Relaxed surfaces of CaMoO4 (I41/amd)

Miller indices refer to the conventional cell with roughly a = 7.4 Å, c = 6.4 Å. A slab's termination, or an adsorbate's site, needn't be the most stable one. Unless it was free, the lattice is the bulk crystal's, which may come from another functional.

A (100) slab (6 Ca, 6 Mo and 24 O atoms), relaxed in r2SCAN:
36
Lattice="6.5992 0 0 0 7.3583 0 0 0 25.1525" pbc="T T F"
O 0.337 1.84 7.574
O 6.262 5.519 7.574
O 4.637 0.458 8.782
Mo 5.762 1.84 8.849
O 4.637 3.221 8.782
O 1.962 4.137 8.782
Mo 0.838 5.519 8.849
O 1.962 6.9 8.782
Ca 2.411 1.84 8.959
Ca 4.188 5.519 8.959
O 0.204 1.84 10.294
O 6.396 5.519 10.294
O 3.015 1.84 11.191
O 3.584 5.519 11.191
O 5.197 0.449 12.576
Ca 0.793 1.84 12.576
Mo 4.112 1.84 12.576
O 5.197 3.23 12.576
O 1.402 4.128 12.576
Mo 2.487 5.519 12.576
Ca 5.806 5.519 12.576
O 1.402 6.909 12.576
O 3.015 1.84 13.962
O 3.584 5.519 13.962
O 0.204 1.84 14.859
O 6.396 5.519 14.859
Ca 2.411 1.84 16.193
Ca 4.188 5.519 16.193
Mo 5.762 1.84 16.303
Mo 0.838 5.519 16.303
O 4.637 0.458 16.371
O 4.637 3.221 16.371
O 1.962 4.137 16.371
O 1.962 6.9 16.371
O 0.337 1.84 17.579
O 6.262 5.519 17.579

A (310) slab (10 Ca, 10 Mo and 40 O atoms), relaxed in r2SCAN:
60
Lattice="6.5992 0 0 -3.2996 11.6346 0 0 0 28.1229" pbc="T T F"
O 2.773 10.806 7.619
O 2.049 0.51 8.239
O 3.569 7.067 8.728
Mo -2.511 11.042 8.764
Ca 0.745 10.933 8.885
O -1.503 9.605 9.123
O 1.264 8.779 9.434
O 2.937 3.611 9.945
Mo 2.418 7.506 9.941
Ca -0.939 7.554 10.051
O 3.185 11.588 10.196
O 1.311 6.176 10.344
O -1.356 5.325 10.592
O 3.563 0.11 10.98
Mo 4.128 4.047 11.131
Ca 0.868 4.077 11.232
O 3.468 7.972 11.3
O 5.263 2.724 11.504
O 1.405 1.906 11.938
O -0.309 8.279 12.157
Mo 2.483 0.563 12.313
Ca 5.79 0.591 12.317
O 3.115 4.533 12.507
O -1.908 10.896 12.79
O 1.89 10.028 13.009
O 0.273 4.804 13.335
Mo 0.805 8.715 13.462
Ca 4.084 8.717 13.459
O 3.595 0.995 13.611
O 1.891 7.396 13.898
O 4.708 6.566 14.225
O -0.296 1.332 14.512
Mo -0.805 5.247 14.661
Ca 2.515 5.245 14.664
O -0.273 9.158 14.788
O 4.709 3.933 15.113
O 1.908 3.065 15.333
O 3.484 9.429 15.616
Ca 4.109 1.736 15.806
Mo 0.817 1.764 15.81
O 0.309 5.683 15.966
O 1.895 0.421 16.185
O 1.336 11.238 16.619
O 3.131 5.99 16.822
Ca -0.868 9.885 16.891
Mo 2.472 9.915 16.992
O -0.264 2.217 17.143
O 1.356 8.636 17.531
O -1.311 7.785 17.779
O 3.414 2.373 17.927
Ca 0.939 6.407 18.072
Mo 4.181 6.455 18.181
O 3.662 10.35 18.178
O -1.264 5.182 18.689
O 1.503 4.357 19
Ca -0.745 3.028 19.238
Mo 2.511 2.919 19.359
O 3.03 6.894 19.395
O 1.25 1.816 19.884
O 3.826 3.156 20.504

A (101) slab (6 Ca, 6 Mo and 24 O atoms), relaxed in r2SCAN:
36
Lattice="6.1612 0 0 -1.7671 5.9023 0 0 0 28.5304" pbc="T T F"
O 3.214 2.691 7.79
O -1.227 5.003 7.79
Ca 1.57 1.124 7.877
O 1.709 5.608 8.328
O -0.152 2.407 8.5
Mo 4.583 3.468 8.575
Mo 1.545 5.73 10.054
O 1.88 0.894 10.186
O 4.331 3.656 10.32
O 4.76 0.495 10.818
O 1.321 4.151 10.818
Ca 0.177 2.162 11.218
Ca 3.333 4.399 12.386
O 0.559 0.146 12.893
O 2.217 2.374 12.893
O 5.246 2.974 13.101
O 1.637 5.661 13.472
Mo 2 0.804 13.667
Mo 5.068 3.107 14.863
O 3.664 4.152 15.058
O 1.822 0.937 15.429
O 4.851 1.538 15.638
O 0.348 3.765 15.638
Ca 1.968 5.415 16.144
Ca 0.73 1.75 17.313
O 2.308 3.417 17.713
O 3.98 5.662 17.713
O 2.738 0.255 18.21
O 5.188 3.018 18.344
Mo 3.757 4.083 18.476
Mo 2.485 0.443 19.955
O 1.059 1.505 20.03
O 3.592 4.206 20.203
O 3.855 1.22 20.741
Ca -0.663 2.787 20.654
O 0.367 4.811 20.741
